Relaxed point defects in CdCa2O3 (Fddd)

Each is one defect in a periodic cell, named by the atoms that it adds and removes. Nearby atoms may have rearranged, and its site needn't be the most stable one. Unless it was free, the lattice is the bulk crystal's, which may come from another functional.

F in place of one O atom (Ca24Cd12FO35, charge -1), loosely relaxed in r2SCAN+rVV10:
72
Lattice="0 9.4814 0 10.039 4.7407 0 0 4.7407 -10.0838" pbc="T T T"
Cd 4.326 15.53 -9.368
Ca 0.855 5.937 -9.257
Ca 4.173 10.864 -9.265
Ca 7.518 15.404 -9.286
O 0.856 8.29 -9.214
O 7.625 8.288 -9.17
Cd 7.513 10.632 -9.241
Cd 0.847 10.677 -9.218
O 7.531 13.034 -9.221
O 0.843 13.062 -9.226
O 4.208 13.134 -9.23
F 3.882 8.749 -8.915
Ca 5.857 8.286 -7.613
O 5.819 10.68 -7.571
Ca 9.18 13.033 -7.584
Ca 2.516 13.106 -7.584
O 9.189 15.399 -7.554
O 2.445 5.968 -7.517
Ca 9.218 8.294 -7.519
O 2.491 10.738 -7.522
O 9.223 10.674 -7.549
Ca 5.865 13.069 -7.523
O 5.947 15.4 -7.477
Ca 2.391 8.318 -7.398
O 0.84 3.582 -5.874
Cd 4.186 5.935 -5.917
O 4.189 8.319 -5.888
O 7.505 8.289 -5.901
Cd 0.823 10.689 -5.868
Ca 4.178 10.678 -5.864
Cd 7.523 10.665 -5.904
O 4.17 13.029 -5.904
O 7.538 13.041 -5.876
Ca 0.823 5.927 -5.841
O 0.769 8.292 -5.833
Ca 7.548 15.41 -5.838
Ca 2.505 3.555 -4.232
O 2.501 5.921 -4.186
O 5.875 5.941 -4.175
Cd 2.512 8.294 -4.158
Ca 5.857 8.291 -4.22
Cd 9.212 8.29 -4.189
O 2.522 10.669 -4.189
O 5.854 10.65 -4.219
O 9.246 10.673 -4.198
Cd 5.849 13.036 -4.179
Ca 9.177 13.033 -4.192
O 9.19 15.387 -4.179
O 4.117 3.557 -2.595
O 7.56 8.235 -2.56
Ca 7.585 10.633 -2.598
Ca 0.821 10.666 -2.554
O 0.881 3.559 -2.496
Ca 0.859 5.927 -2.479
Ca 4.194 5.9 -2.543
Ca 7.518 5.88 -2.468
O 0.802 8.287 -2.514
O 4.2 8.278 -2.526
Ca 4.216 10.664 -2.47
O 7.542 13.011 -2.492
O 6.057 10.416 -1.037
Cd 2.51 8.338 -0.852
O 2.423 10.669 -0.911
Cd 5.791 3.375 -0.782
Ca 2.534 3.546 -0.806
O 2.535 5.921 -0.838
O 5.829 5.92 -0.838
O 9.21 5.914 -0.838
Ca 5.9 8.243 -0.845
Cd 9.207 8.292 -0.839
O 9.229 10.675 -0.837
Ca 9.202 13.037 -0.802

F in place of one O atom (Ca24Cd12FO35, charge +1), relaxed in r2SCAN+rVV10:
72
Lattice="0 9.4814 0 10.039 4.7407 0 0 4.7407 -10.0838" pbc="T T T"
Ca 0.832 5.926 -9.263
O 7.492 8.283 -9.255
Ca 4.173 10.731 -9.27
Ca 7.527 15.403 -9.267
O 0.865 8.284 -9.225
F 4.106 8.385 -9.172
Cd 0.825 10.663 -9.235
Cd 7.527 10.663 -9.238
O 0.83 13.047 -9.239
O 4.196 12.999 -9.234
O 7.509 13.045 -9.242
Cd 4.178 15.282 -9.239
O 2.513 5.941 -7.587
Ca 5.883 8.303 -7.551
O 2.536 10.655 -7.569
O 5.816 10.654 -7.576
O 9.216 10.666 -7.565
Ca 2.495 13.03 -7.583
Ca 9.189 13.04 -7.6
O 5.843 15.424 -7.592
O 9.174 15.414 -7.565
Ca 2.452 8.301 -7.47
Ca 9.206 8.3 -7.541
Ca 5.866 13.029 -7.527
O 0.848 3.564 -5.893
Ca 0.829 5.915 -5.861
Cd 4.178 5.927 -5.888
O 0.814 8.278 -5.886
O 4.191 8.31 -5.908
O 7.509 8.277 -5.906
Cd 0.827 10.671 -5.886
Ca 4.181 10.664 -5.854
Cd 7.529 10.667 -5.891
O 4.168 13.024 -5.895
O 7.538 13.045 -5.899
Ca 7.529 15.399 -5.863
Ca 2.513 3.556 -4.224
O 2.497 5.913 -4.197
O 5.867 5.932 -4.196
Cd 2.514 8.295 -4.185
Ca 5.847 8.296 -4.223
Cd 9.203 8.295 -4.198
O 2.519 10.678 -4.187
O 5.847 10.66 -4.191
O 9.213 10.67 -4.196
Cd 5.853 13.036 -4.218
Ca 9.205 13.036 -4.228
O 9.194 15.403 -4.197
Ca 4.181 5.923 -2.555
Ca 0.835 10.664 -2.551
Ca 7.537 10.656 -2.562
O 0.864 3.553 -2.516
O 4.172 3.554 -2.474
Ca 0.833 5.928 -2.499
Ca 7.539 5.93 -2.506
O 0.822 8.298 -2.517
O 4.202 8.294 -2.51
O 7.503 8.294 -2.525
Ca 4.182 10.666 -2.491
O 7.577 13.033 -2.548
Cd 5.947 3.55 -0.948
O 9.212 5.915 -0.852
Cd 2.495 8.282 -0.861
O 9.187 10.676 -0.855
Ca 2.461 3.556 -0.85
O 2.523 5.893 -0.844
O 5.837 5.899 -0.844
Ca 5.865 8.285 -0.831
Cd 9.197 8.295 -0.845
O 2.525 10.696 -0.821
O 5.845 10.678 -0.829
Ca 9.213 13.036 -0.82

F in place of one O atom (Ca24Cd12FO35, charge +1), loosely relaxed in HSE06:
72
Lattice="0 9.4814 0 10.039 4.7407 0 0 4.7407 -10.0838" pbc="T T T"
Ca 0.823 5.926 -9.275
Ca 4.179 10.667 -9.278
Cd 4.083 15.402 -9.343
Ca 7.602 15.402 -9.331
O 0.85 8.283 -9.235
O 4.192 8.268 -9.226
O 7.54 8.266 -9.227
Cd 0.848 10.665 -9.233
Cd 7.541 10.666 -9.246
O 0.838 13.049 -9.241
O 4.216 13.06 -9.214
O 7.513 13.063 -9.225
O 2.544 5.928 -7.565
Ca 5.872 8.364 -7.602
O 2.546 10.668 -7.565
O 5.832 10.668 -7.564
O 9.224 10.67 -7.565
Ca 2.514 13.04 -7.594
Ca 9.209 13.044 -7.595
F 6.008 15.408 -7.565
O 9.172 15.412 -7.565
Ca 2.517 8.298 -7.534
Ca 9.215 8.299 -7.534
Ca 5.875 12.971 -7.529
O 0.85 3.565 -5.892
Ca 0.823 5.921 -5.855
O 0.836 8.281 -5.891
O 4.216 8.271 -5.913
O 7.514 8.267 -5.909
Cd 0.849 10.665 -5.897
Ca 4.178 10.664 -5.851
Cd 7.542 10.664 -5.882
O 4.192 13.064 -5.905
O 7.537 13.063 -5.901
Cd 4.083 5.931 -5.786
Ca 7.603 15.408 -5.798
Ca 2.501 3.546 -4.223
O 2.476 5.911 -4.169
O 5.851 5.938 -4.236
Cd 2.495 8.31 -4.183
Ca 5.858 8.295 -4.232
Cd 9.207 8.302 -4.188
O 2.525 10.675 -4.201
O 5.845 10.655 -4.203
O 9.204 10.675 -4.201
Cd 5.857 13.04 -4.193
Ca 9.206 13.03 -4.224
O 9.199 15.395 -4.185
Ca 0.83 10.668 -2.555
Ca 7.526 10.668 -2.565
O 0.857 3.555 -2.522
O 4.16 3.557 -2.523
Ca 0.83 5.925 -2.49
Ca 4.186 5.926 -2.539
Ca 7.524 5.925 -2.482
O 0.81 8.297 -2.524
O 4.198 8.297 -2.524
O 7.505 8.297 -2.522
Ca 4.183 10.669 -2.505
O 7.544 13.037 -2.522
Cd 5.858 3.552 -0.852
Cd 2.496 8.282 -0.865
Cd 9.209 8.292 -0.857
O 2.475 10.68 -0.876
O 9.198 10.68 -0.861
Ca 2.5 3.563 -0.823
O 2.524 5.916 -0.844
O 5.846 5.937 -0.842
O 9.203 5.918 -0.845
Ca 5.856 8.296 -0.815
O 5.852 10.654 -0.811
Ca 9.208 13.046 -0.823

F in place of one O atom (Ca24Cd12FO35, charge -1), relaxed in HSE06:
72
Lattice="0 9.4814 0 10.039 4.7407 0 0 4.7407 -10.0838" pbc="T T T"
Ca 7.667 15.393 -9.39
Ca 0.762 5.925 -9.288
O 0.827 8.294 -9.261
O 4.172 8.382 -9.255
Ca 4.178 10.665 -9.269
O 4.188 12.95 -9.255
O 0.81 13.029 -9.254
O 7.548 8.263 -9.243
Cd 0.886 10.664 -9.237
Cd 7.498 10.658 -9.24
O 7.525 13.053 -9.244
Cd 4.11 15.402 -9.028
O 2.1 5.916 -7.563
Ca 5.844 8.287 -7.6
O 2.528 10.659 -7.562
O 5.836 10.661 -7.562
O 9.112 10.659 -7.562
Ca 9.202 13.037 -7.591
Ca 2.494 13.064 -7.596
F 6.514 15.389 -7.564
O 9.28 15.401 -7.562
Ca 2.494 8.255 -7.528
Ca 9.201 8.282 -7.534
Ca 5.845 13.033 -7.524
Cd 4.11 5.92 -6.095
O 0.825 3.545 -5.862
O 0.81 8.29 -5.87
O 7.522 8.264 -5.883
O 4.188 8.376 -5.867
Cd 0.885 10.657 -5.887
Ca 4.178 10.659 -5.854
Cd 7.499 10.66 -5.885
O 4.172 12.942 -5.869
O 7.55 13.055 -5.88
Ca 0.764 5.915 -5.836
Ca 7.666 15.408 -5.736
Ca 2.526 3.554 -4.229
O 2.512 5.906 -4.217
O 5.925 5.933 -4.167
Cd 2.532 8.281 -4.203
Ca 5.849 8.27 -4.232
Cd 9.217 8.298 -4.172
O 5.857 10.645 -4.192
O 2.53 10.675 -4.169
O 9.196 10.675 -4.172
Ca 9.215 13.022 -4.203
Cd 5.846 13.059 -4.206
O 9.248 15.383 -4.138
Ca 4.202 5.919 -2.579
Ca 7.529 10.663 -2.578
O 0.872 3.55 -2.52
O 4.171 3.55 -2.52
Ca 0.871 5.922 -2.501
Ca 7.527 5.916 -2.463
O 0.836 8.291 -2.521
O 4.216 8.29 -2.519
O 7.53 8.289 -2.521
Ca 0.872 10.66 -2.539
Ca 4.201 10.663 -2.462
O 7.56 13.03 -2.52
O 2.531 5.904 -0.871
O 9.196 5.902 -0.869
Cd 9.218 8.281 -0.868
O 5.925 10.644 -0.874
O 9.248 10.677 -0.903
Ca 2.525 3.542 -0.811
Cd 5.845 3.518 -0.833
O 5.856 5.934 -0.848
Cd 2.531 8.299 -0.837
Ca 5.851 8.309 -0.808
O 2.512 10.672 -0.822
Ca 9.216 13.037 -0.837

F in place of one O atom (Ca24Cd12FO35, atomic moments summing to 0.6 μB), relaxed in HSE06:
72
Lattice="0 9.4814 0 10.039 4.7407 0 0 4.7407 -10.0838" pbc="T T T"
Ca 0.801 5.924 -9.274
O 0.839 8.286 -9.251
Ca 4.178 10.663 -9.274
Cd 4.08 15.401 -9.256
Ca 7.626 15.398 -9.345
O 4.182 8.316 -9.234
O 7.545 8.265 -9.238
Cd 0.861 10.664 -9.237
Cd 7.527 10.662 -9.249
O 0.824 13.039 -9.248
O 4.207 13.008 -9.227
O 7.519 13.057 -9.235
O 2.359 5.919 -7.566
Ca 5.866 8.334 -7.604
O 2.531 10.661 -7.567
O 5.841 10.662 -7.567
O 9.182 10.661 -7.567
Ca 2.505 13.043 -7.6
Ca 9.207 13.036 -7.597
F 6.218 15.402 -7.567
O 9.212 15.401 -7.566
Ca 2.505 8.28 -7.534
Ca 9.206 8.286 -7.537
Ca 5.867 12.99 -7.529
O 0.839 3.556 -5.882
Ca 0.801 5.919 -5.859
Cd 4.08 5.924 -5.877
O 0.823 8.284 -5.885
O 4.206 8.314 -5.904
O 7.518 8.267 -5.898
Cd 0.862 10.661 -5.896
Ca 4.179 10.659 -5.86
Cd 7.527 10.661 -5.885
O 4.181 13.007 -5.9
O 7.545 13.058 -5.896
Ca 7.625 15.408 -5.788
Ca 2.509 3.545 -4.224
O 2.485 5.905 -4.185
O 5.882 5.934 -4.206
Cd 2.511 8.298 -4.193
Ca 5.855 8.283 -4.231
Cd 9.211 8.298 -4.186
O 5.849 10.648 -4.203
O 2.528 10.673 -4.195
O 9.204 10.673 -4.194
Cd 5.853 13.044 -4.2
Ca 9.21 13.024 -4.215
O 9.216 15.388 -4.172
Ca 4.191 5.919 -2.557
Ca 0.846 10.662 -2.556
Ca 7.526 10.663 -2.572
O 0.858 3.551 -2.525
O 4.165 3.55 -2.525
Ca 0.845 5.922 -2.493
Ca 7.526 5.919 -2.477
O 0.822 8.292 -2.525
O 4.204 8.291 -2.524
O 7.52 8.29 -2.525
Ca 4.192 10.662 -2.493
O 7.551 13.032 -2.525
O 2.527 5.91 -0.856
O 9.204 5.908 -0.856
Cd 2.511 8.286 -0.856
Cd 9.211 8.284 -0.865
O 2.486 10.679 -0.864
O 9.216 10.675 -0.877
Cd 5.853 3.538 -0.85
Ca 2.51 3.557 -0.826
O 5.849 5.935 -0.847
Ca 5.856 8.299 -0.819
O 5.883 10.648 -0.844
Ca 9.211 13.038 -0.834
